Relaxed structures: amorphous Sb21Si18S61

A learned potential made each cell by melting and quenching, and DFT then relaxed it at 0 K.

A cell of the glass, with its volume free (S60Sb20Si18), relaxed in r2SCAN+rVV10:
98
Lattice="13.9505 0 0 0 13.9505 0 0 0 13.9505" pbc="T T T"
S 9.182 0.606 0.177
S 0.752 13.398 0.241
Sb 12.053 8.399 0.494
S 7.193 11.685 0.728
Si 7.242 13.831 0.749
S 3.425 4.843 0.996
S 7.617 3.673 1.13
S 10.406 6.55 1.062
S 0.516 2.699 1.239
S 2.268 8.385 1.299
S 10.648 10.108 1.532
Si 1.756 4.233 2.11
Si 0.005 12.919 2.135
S 5.817 7.406 2.163
S 0.068 10.81 2.519
S 11.849 13.247 2.501
S 0.35 5.816 2.568
Si 3.833 8.117 2.665
S 6.943 0.465 2.788
Si 7.691 2.482 2.917
Sb 11.522 3.762 2.903
Si 11.924 11.137 2.872
Si 0.705 1.985 3.255
S 4.492 10.02 3.42
S 8.043 9.94 3.64
S 1.255 13.905 3.563
Si 6.257 8.84 3.691
S 2.393 3.179 3.84
S 9.57 2.474 3.93
S 6.245 3.477 4.131
S 3.318 6.713 4.221
S 12.871 2.293 4.355
Si 1.206 6.58 4.414
S 11.422 5.55 4.59
Sb 9.03 6.144 4.739
S 11.326 10.622 4.836
S 0.215 8.341 5.027
S 2.171 11.142 5.625
S 8.905 13.457 5.604
S 4.335 0.248 5.655
S 6.31 7.95 5.65
Sb 11.322 12.856 5.907
S 0.89 5.205 6.006
Sb 8.155 9.565 6.09
Sb 6.56 2.082 6.168
Sb 4.468 11.735 6.244
S 9.851 7.824 6.285
S 1.274 1.989 6.817
Sb 8.749 4.167 6.864
Sb 13.353 6.93 6.943
S 4.758 3.243 7.33
S 11.834 1.597 7.632
Sb 11.562 4.029 7.743
Si 8.77 13.061 7.684
Sb 3.418 1.148 7.774
Sb 3.398 8.074 7.957
Sb 1.776 10.523 7.967
S 10.487 11.849 8.016
Si 13.853 1.114 8.158
S 13.797 12.937 8.156
S 6.945 12.124 8.253
S 3.656 11.986 8.559
S 7.945 5.505 8.772
S 8.754 0.874 8.888
Sb 1.154 6.866 9.328
S 5.421 8.635 9.321
S 10.881 7.28 9.407
Si 9.644 5.618 10.048
S 10.766 3.829 10.055
S 0.336 1.409 10.207
Sb 7.003 13.678 10.232
Sb 2.819 3.701 10.308
Si 13.849 13.204 10.344
S 13.87 8.651 10.595
S 4.199 1.771 10.972
Si 12.047 7.725 11.143
S 1.614 12.149 11.071
Si 5.14 9.52 11.227
S 4.214 5.429 11.427
S 12.24 12.672 11.449
S 8.553 12.225 11.508
S 5.133 11.668 11.582
S 7.634 2.76 11.781
S 3.263 8.873 11.921
S 8.902 6.081 12
S 1.26 3.749 12.167
S 12.506 5.977 12.322
S 11.012 9.123 12.34
S 6.913 9.121 12.385
Si 7.006 11.252 12.57
Sb 5.38 2.729 12.893
Sb 2.29 5.847 12.925
Sb 0.259 11.29 12.949
Si 10.576 5.511 13.177
S 10.743 3.374 13.398
S 5.551 0.321 13.526
Si 8.751 2.605 13.574
Sb 3.051 10.359 13.911

A cell of the glass, with its volume free (S62Sb22Si18), relaxed in r2SCAN+rVV10:
102
Lattice="14.3014 0 0 0 14.3014 0 0 0 14.3014" pbc="T T T"
S 0.538 6.54 0.009
S 8.599 8.124 0.135
S 1.233 13.195 0.068
Si 13.991 0.396 0.194
Si 7.841 2.442 0.229
Sb 4.914 12.245 0.445
Si 12.291 11.837 0.538
Sb 5.028 4.598 0.833
S 10.292 11.264 0.842
Si 13.015 6.023 0.904
S 5.972 2.324 1.205
Si 7.167 9.351 1.182
S 2.816 3.672 1.325
S 12.499 3.957 1.254
S 5.355 8.263 1.268
S 9.506 2.226 1.574
Sb 3.617 9.979 1.781
Sb 10.26 8.98 1.859
Si 0.596 13.046 2.103
S 14.185 0.759 2.308
S 7.498 13.611 2.261
S 9.634 5.772 2.398
S 13.371 11.589 2.391
Si 11.561 4.974 2.883
S 12.934 6.645 2.946
S 2.38 6.987 2.911
Si 8.882 0.783 2.953
S 8.122 9.538 3.052
Sb 3.632 0.142 3.251
Sb 1.937 4.581 3.416
S 2.135 12.457 3.412
S 10.709 14.138 3.513
Si 7.016 13.751 4.34
S 7.739 1.447 4.66
S 11.264 3.91 4.677
S 2.148 1.364 4.82
S 5.036 13.179 4.83
S 3.983 4.399 4.862
Sb 9.308 5.437 4.857
Si 2.359 7.701 4.912
S 1.157 9.438 4.993
S 10.604 7.486 5.307
Si 10.085 13.285 5.353
S 4.42 8.054 5.463
S 8.151 12.369 5.479
S 11.404 11.695 5.894
S 1.303 6.278 6.147
Si 2.865 4.886 6.579
Sb 2.394 10.738 6.737
Si 2.916 1.56 6.782
S 10.457 0.353 6.958
S 4.996 1.665 7.205
Si 10.508 7.351 7.428
S 1.809 3.256 7.499
Si 4.411 7.79 7.594
Si 11.375 12.875 7.683
S 9.438 5.534 7.815
S 9.539 9.203 7.779
S 2.402 14.208 8.029
S 4.098 5.699 8.122
Sb 14.107 10.817 8.194
S 13.411 13.238 8.242
S 6.286 8.234 8.415
S 2.798 8.963 8.387
S 12.291 7.036 8.543
S 5.502 12.601 8.542
Si 4.452 0.134 8.637
S 12.334 3.202 8.696
S 10.056 12.292 9.228
Sb 7.092 5.947 9.432
Sb 11.196 5.076 9.771
S 8.357 3.241 10.042
Sb 10.323 9.909 9.959
Sb 11.542 1.447 10.27
Sb 1.485 5.377 10.359
S 0.684 11.007 10.452
S 4.699 0.808 10.618
S 8.81 7.062 10.832
Sb 6.152 13.092 10.9
Sb 14.298 0.721 11.086
S 8.247 10.556 11.13
S 1.726 7.728 11.152
S 13.511 5.184 11.415
S 5.354 6.279 11.371
Sb 13.045 12.274 11.358
S 4.635 9.561 11.577
Si 8.904 2.864 11.972
Sb 7.298 8.547 12.141
Sb 3.793 11.799 12.107
Sb 4.922 4.022 12.215
S 11.045 2.796 12.266
S 2.445 4.199 12.255
Sb 13.516 7.471 12.448
S 8.028 1.087 12.894
Sb 3.403 7.888 12.979
S 14.296 2 13.23
S 13.354 10.788 13.337
S 8.223 4.278 13.501
S 11.536 6.88 13.947
S 2.103 9.636 14.176
S 7.01 11.071 14.238
S 12.023 13.863 14.161

A cell of the glass, with its volume free (S60Sb20Si18), relaxed in r2SCAN+rVV10:
98
Lattice="14.1597 0 0 0 14.1597 0 0 0 14.1597" pbc="T T T"
S 13.318 8.224 0.123
Si 1.301 13.936 0.546
S 4.266 2.807 0.631
S 10.351 6.38 0.697
Si 3.342 11.216 0.72
S 1.463 5.447 0.754
S 3.338 13.354 0.831
S 7.4 4.391 0.901
Sb 8.396 7.952 0.939
Sb 11.968 12.694 1.026
S 5.176 10.607 1.661
S 9.668 9.727 2.092
S 1.98 10.308 2.092
S 0.321 0.483 2.263
S 10.776 2.312 2.258
Sb 12.719 3.795 2.333
S 8.976 13.017 2.864
S 7.282 1.818 3.149
Sb 12.664 10.837 3.142
S 7.737 7.173 3.163
Si 3.806 10.019 3.198
S 3.96 8.054 3.94
Sb 7.544 11.304 3.942
Sb 9.191 3.183 3.957
S 11.898 5.454 3.984
Sb 0.455 12.849 4.023
Sb 9.775 8.296 4.104
S 0.075 3.118 4.214
Si 8.156 0.271 4.295
S 4.015 11.226 4.948
S 12.866 0.007 5.104
Si 13.512 4.809 5.237
S 0.935 6.275 5.158
Sb 11.142 12.33 5.154
S 6.901 13.177 5.442
S 9.519 1.313 5.559
S 9.045 10.145 5.574
Sb 4.126 4.933 5.749
S 6.55 4.303 5.767
S 1.06 9.628 5.854
S 3.363 2.61 5.973
Sb 3.476 9.144 6.133
Si 0.255 7.795 6.513
S 12.286 7.824 6.558
S 9.507 5.58 6.802
S 6.474 7.571 6.805
Si 7.409 5.669 7.126
S 12.239 11.172 7.084
S 12.97 4.237 7.225
S 1.252 13.092 7.552
Si 3.71 2.975 8.034
Sb 12.983 13.254 8.037
S 3.76 5.09 8.181
S 6.652 10.711 8.303
Sb 12.643 6.356 8.493
S 0.753 7.281 8.525
Si 7.001 8.648 8.613
S 5.493 2.099 8.838
S 9.077 8.404 8.965
S 4.242 13.166 8.997
Sb 9.624 4.573 9.097
S 7.178 5.057 9.158
S 2.259 1.987 9.27
Si 2.258 12.376 9.258
S 2.374 10.272 9.512
Si 4.03 0.956 9.851
S 10.272 11.673 10.048
S 5.733 8.16 10.264
S 10.322 1.096 10.431
Sb 5.801 10.609 10.664
Sb 12.603 12.031 10.672
Sb 9.023 6.886 10.857
Sb 12.735 0.771 10.967
S 1.444 13.035 11.116
S 11.006 8.182 11.726
S 2.855 4.031 11.847
Sb 1.27 10.643 11.767
S 4.364 0.769 11.956
S 6.337 3.745 12.066
S 1.788 7.134 12.149
S 7.754 10.262 12.228
Sb 9.287 12.19 12.222
Si 10.186 1.83 12.404
S 9.831 3.967 12.396
S 12.856 5.374 12.761
Si 3.219 2.256 12.996
S 3.468 10.374 12.963
S 12.031 1.356 13.297
Si 8.018 3.345 13.295
Si 2.806 5.635 13.273
Si 11.697 7.091 13.381
S 8.45 1.277 13.527
S 1.252 1.573 13.481
Si 0.259 6.574 13.551
S 10.961 11.037 13.662
Si 5.571 4.302 13.963
S 4.725 6.253 13.956
S 0.114 12.319 14.005

A cell of the glass, with its volume free (S62Sb22Si18), relaxed in r2SCAN+rVV10:
102
Lattice="13.9661 0 0 0 13.9661 0 0 0 13.9661" pbc="T T T"
S 6.792 13.521 0.126
S 2.669 6.875 0.169
S 10.475 8.941 0.274
Si 7.746 11.695 0.609
S 6.194 7.614 0.893
Sb 2.243 9.319 0.876
S 10.169 3.584 0.979
S 2.762 13.047 1.142
Si 5.269 9.511 1.235
S 9.739 11.942 1.265
S 11.673 0.492 2.195
S 6.633 10.835 2.209
S 0.673 4.466 2.437
Sb 2.798 5.692 2.486
Si 10.43 2.193 2.58
S 12.109 6.842 2.555
S 3.806 9.3 2.766
Si 9.925 13.4 2.86
S 8.639 1.12 3.12
Si 2.874 13.605 3.194
S 5.162 3.182 3.256
S 13.377 10.039 3.298
S 7.756 5.328 3.457
S 2.061 1.582 3.586
Si 13.799 6.064 3.582
S 1.494 7.409 3.671
Sb 11.192 8.935 3.675
S 11.647 3.241 3.95
S 4.807 13.9 4.117
Sb 6.789 7.567 4.225
Sb 13.487 12.42 4.158
S 1.998 12.028 4.293
Si 3.992 1.886 4.464
S 9.98 12.013 4.473
Si 6.156 4.55 4.569
S 4.908 6.198 5.077
Sb 10.906 5.218 5.262
S 13.346 5.536 5.592
S 11.738 0.675 5.766
S 11.544 8.625 6.076
Sb 13.909 9.288 6.127
S 8.302 7.448 6.165
S 5.575 9.526 6.229
S 6.95 3.553 6.294
S 3.513 2.659 6.42
S 13.334 11.691 6.477
Sb 6.611 11.946 6.504
Sb 10.548 12.876 6.875
S 8.359 0.231 7.125
S 2.158 7.207 7.278
Si 7.294 8.906 7.345
Si 5.246 3.357 7.539
S 8.369 10.719 7.685
Sb 12.635 1.936 7.817
Sb 3.122 11.027 7.812
Sb 10.522 3.923 7.87
S 5.038 12.422 8.383
S 4.699 5.212 8.493
Sb 2.127 4.96 8.834
S 13.85 9.2 8.794
S 10.138 7.611 8.896
S 1.708 12.725 8.967
S 5.799 1.981 9.051
Si 1.834 8.149 9.092
Sb 12.085 5.981 9.186
S 11.333 0.427 9.342
Sb 8.917 1.267 9.32
S 6.741 8.214 9.257
Sb 13.583 11.625 9.621
S 3.25 9.554 9.799
S 7.933 4.96 9.855
Si 8.392 6.977 9.908
Sb 3.467 1.436 9.963
S 13.641 3.362 10.066
S 1.595 6.626 10.546
S 7.911 13.347 10.671
S 2.939 3.589 11.059
Sb 5.529 4.582 11.133
S 10.618 10.239 11.27
S 10.692 3.567 11.602
S 4.949 6.967 11.562
Sb 0.878 0.497 11.768
S 4.518 0.37 11.916
Si 12.834 3.311 11.986
S 8.511 7.319 12.049
Sb 11.759 6.4 12.142
Sb 0.862 11.579 12.241
S 13.41 8.386 12.397
Si 8.075 0.337 12.546
Si 9.217 9.253 12.541
S 7.638 2.437 12.606
S 7.519 10.514 12.812
Si 11.942 9.798 12.914
S 10.137 0.442 13.094
S 13.485 4.964 13.117
S 13.222 1.612 13.218
Si 9.699 2.507 13.171
S 4.164 10.114 13.497
Si 4.813 6.515 13.607
Sb 2.942 1.157 13.674
S 12.825 11.562 13.694
S 5.178 4.519 13.907

A cell of the glass, with its volume free (S60Sb20Si18), relaxed in r2SCAN+rVV10:
98
Lattice="14.1336 0 0 0 14.1336 0 0 0 14.1336" pbc="T T T"
S 3.818 5.281 0.289
Sb 2.6 11.864 0.282
Si 3.228 1.129 0.57
Si 9.229 1.453 0.564
S 10.195 3.343 0.597
Si 2.472 6.862 0.719
Sb 8.982 9.582 0.777
S 10.894 0.131 0.857
S 7.646 7.513 0.991
Sb 11.57 8.47 1.398
S 3.34 8.71 1.355
S 12.123 11.388 1.743
S 7.52 1.281 1.795
S 2.039 2.245 1.976
S 4.173 13.957 2.002
Sb 10.175 6.107 2.207
Sb 11.654 2.73 2.515
S 1.332 6.403 2.451
Si 11.032 12.909 2.558
S 12.391 5.01 2.693
Sb 6.173 7.488 3.01
Si 2.457 0.511 3.136
S 1.012 13.079 3.146
Si 2.33 8.134 3.186
S 6.739 4.19 3.436
S 9.079 12.698 3.428
Si 7.829 2.392 3.597
S 10.719 8.053 3.741
S 6.478 9.76 3.728
S 0.968 9.603 3.842
S 12.088 13.849 4.203
S 9.807 2.629 4.335
Sb 7.972 5.945 4.723
S 6.746 0.905 4.779
S 3.57 7.792 4.843
Sb 8.661 10.105 4.895
Si 1.904 12.837 5.098
S 2.716 0.717 5.225
Sb 13.17 7.144 5.177
S 3.621 11.604 5.21
Sb 12.696 10.943 5.362
Sb 10.02 13.685 5.55
S 13.58 2.558 6.047
Sb 2.309 9.663 6
S 11.603 5.551 6.267
S 0.815 5.813 6.498
S 7.312 11.542 6.48
S 0.516 12.168 6.56
Si 6.396 1.682 6.711
S 8.417 8.354 6.735
S 5.551 3.611 6.809
S 10.824 11.635 6.754
Si 13.343 4.549 6.913
S 12.979 8.969 6.86
Sb 7.629 4.803 7.413
Si 7.041 9.735 7.531
S 4.984 8.979 7.595
S 5.215 0.242 7.795
S 8.216 1.551 7.893
Si 13.338 1.987 8.064
S 11.668 0.71 8.415
S 13.179 3.904 8.964
S 0.672 0.736 9.052
Si 6.752 0.734 9.204
S 6.735 6.16 9.277
S 10.783 7.05 9.488
Si 5.099 9.767 9.568
S 7.212 9.979 9.646
S 3.939 11.548 9.808
Si 13.015 13.96 9.853
S 12.952 11.865 9.961
Sb 2.475 3.114 10.272
S 7.345 13.199 10.304
S 6.036 2.386 10.371
S 9.477 3.871 10.467
Sb 12.868 7.484 10.694
S 3.809 5.118 10.933
Sb 9.487 0.028 11.145
Si 10.455 5.654 11.072
Sb 7.301 4.819 11.243
S 4.366 8.681 11.242
Sb 4.193 1.022 11.449
Si 3.621 10.642 11.727
S 12.613 0.49 11.835
S 12.339 5.457 12.009
Sb 9.451 9.01 12.052
S 9.976 12.047 12.309
S 1.287 3.488 12.41
S 11.914 9.059 12.413
S 1.63 10.672 12.42
Sb 12.462 12.154 12.411
S 9.091 6.469 12.516
Si 2.605 5.139 12.659
S 8.155 1.095 12.918
S 1.442 6.931 12.997
S 4.754 11.575 13.27
S 2.001 14.104 13.394
S 4.636 2.197 13.563

A cell of the glass, with its volume free (S62Sb22Si18), relaxed in r2SCAN+rVV10:
102
Lattice="14.3308 0 0 0 14.3308 0 0 0 14.3308" pbc="T T T"
Sb 8.581 1.804 0.044
Sb 2.725 8.795 0.203
S 4.141 1.488 0.284
S 11.202 7.926 0.315
S 5.629 9.333 0.316
Sb 6.47 11.876 0.341
Sb 11.922 11.752 0.425
Sb 11.276 5.447 1.148
S 0.363 8.869 1.218
S 9.756 0.178 1.436
S 13.73 5.395 1.485
Sb 3.408 13.754 1.536
S 3.484 6.964 1.711
Sb 6.412 2.82 1.754
S 0.429 1.574 1.99
S 7.195 6.825 2.034
S 3.126 10.527 1.958
Sb 11.66 9.492 2.272
S 5.659 13.042 2.311
Sb 5.249 8.419 2.577
Si 1.178 10.081 2.703
S 9.369 10.258 2.854
S 0.127 11.905 3.033
S 8.342 3.785 3.109
S 11.737 2.959 3.279
S 2.811 3.863 3.415
Si 13.327 1.571 3.6
Si 1.761 2.006 3.604
Sb 10.164 1.081 3.705
Si 7.456 5.579 3.759
S 3.285 0.537 3.86
S 12.238 14.114 4
Sb 4.763 3.145 4.72
S 5.583 5.583 4.74
S 9.04 6.692 4.738
S 1.236 9.313 4.692
Si 0.325 11.217 5.057
S 0.328 2.059 5.197
Sb 9.454 9.951 5.307
S 6.276 13.724 5.456
S 7.018 10.218 5.73
S 12.624 10.948 5.779
S 9.554 12.37 5.952
S 1.463 12.603 6.107
Si 7.488 12.195 6.342
Si 9.317 5.73 6.634
S 9.471 1.21 6.949
S 3.475 3.481 6.92
S 11.019 4.472 6.891
S 7.8 4.3 6.968
S 12.646 7.49 6.965
Si 12.94 9.574 7.385
Si 5.862 14.166 7.483
Si 9.482 3.194 7.697
S 3.744 0.029 7.812
S 9.192 7.292 8.084
S 6.404 1.777 8.16
Si 4.299 2.077 8.235
S 0.508 9.837 8.203
Sb 0.329 12.309 8.348
S 7.004 12.637 8.412
S 4.008 10.834 8.541
Si 11.236 7.679 8.584
S 12.179 0.413 8.826
S 11.311 9.83 8.756
S 3.02 7.461 8.925
Sb 9.79 0.547 9.319
S 5.851 5.302 9.526
S 9.487 2.96 9.805
Si 3.583 9.298 9.905
Sb 2.696 12.271 10.084
S 3.664 2.493 10.225
S 12.753 3.418 10.215
S 11.679 6.561 10.311
Si 4.473 6.726 10.288
Sb 14.135 6.946 10.5
Si 12.994 1.348 10.553
Sb 0.72 4.136 10.612
S 0.672 0.622 10.756
S 13.243 12.057 10.948
Si 4.884 4.091 10.984
S 5.309 8.542 10.959
S 2.167 10.12 11.242
S 9.023 8.598 11.553
Sb 10.135 10.8 11.652
S 3.568 5.556 11.848
Si 13.981 13.656 12.207
S 12.239 0.651 12.429
S 6.198 3.251 12.38
Sb 12.837 10.165 12.5
Sb 5.083 0.433 12.605
S 14.303 7.05 12.934
S 0.82 3.658 13.04
S 7.461 14.277 13.198
S 11.743 4.609 13.255
S 4.478 12.396 13.31
S 8.526 5.685 13.425
Si 13.785 5.115 13.706
S 0.695 12.988 13.794
Sb 8.717 8.166 13.922
S 9.574 11.278 14.011
Sb 6.243 5.169 14.25
